Relaxed crystal structures

NaRuO3 (R-3), relaxed in HSE06:
{"group": "R-3", "cell": {"a": 5.207, "c": 15.708}, "sites": [["Na", "6c", 0, 0, 0.139], ["Ru", "6c", 0, 0, 0.3374], ["O", "18f", 0.0068, 0.3869, 0.9327]]}

CoFeO3 (R-3), relaxed in r2SCAN:
{"group": "R-3", "cell": {"a": 4.91, "c": 13.373}, "sites": [["Fe", "6c", 0, 0, 0.1371], ["Co", "6c", 0, 0, 0.3417], ["O", "18f", 0.021, 0.3676, 0.9203]]}

TlRuO3 (R-3), relaxed in HSE06:
{"group": "R-3", "cell": {"a": 5.21, "c": 25.009}, "sites": [["Tl", "6c", 0, 0, 0.1018], ["Ru", "6c", 0, 0, 0.3333], ["O", "18f", 0, 0.3817, 0.9581]]}

TlRuO3 (Fd-3m), relaxed in r2SCAN:
{"group": "Fd-3m", "origin": 2, "cell": {"a": 10.282}, "sites": [["Tl", "16c", 0, 0, 0], ["Ru", "16d", 0.5, 0.5, 0.5], ["O", "48f", 0.4327, 0.125, 0.125]]}

TlRuO3 (P-31c), relaxed in r2SCAN:
{"group": "P-31c", "cell": {"a": 5.264, "c": 13.978}, "sites": [["Tl", "4f", "1/3", "2/3", 0.0719], ["Ru", "2a", 0, 0, 0.25], ["Ru", "2d", "2/3", "1/3", 0.25], ["O", "12i", 0.3334, 0.0506, 0.1748]]}
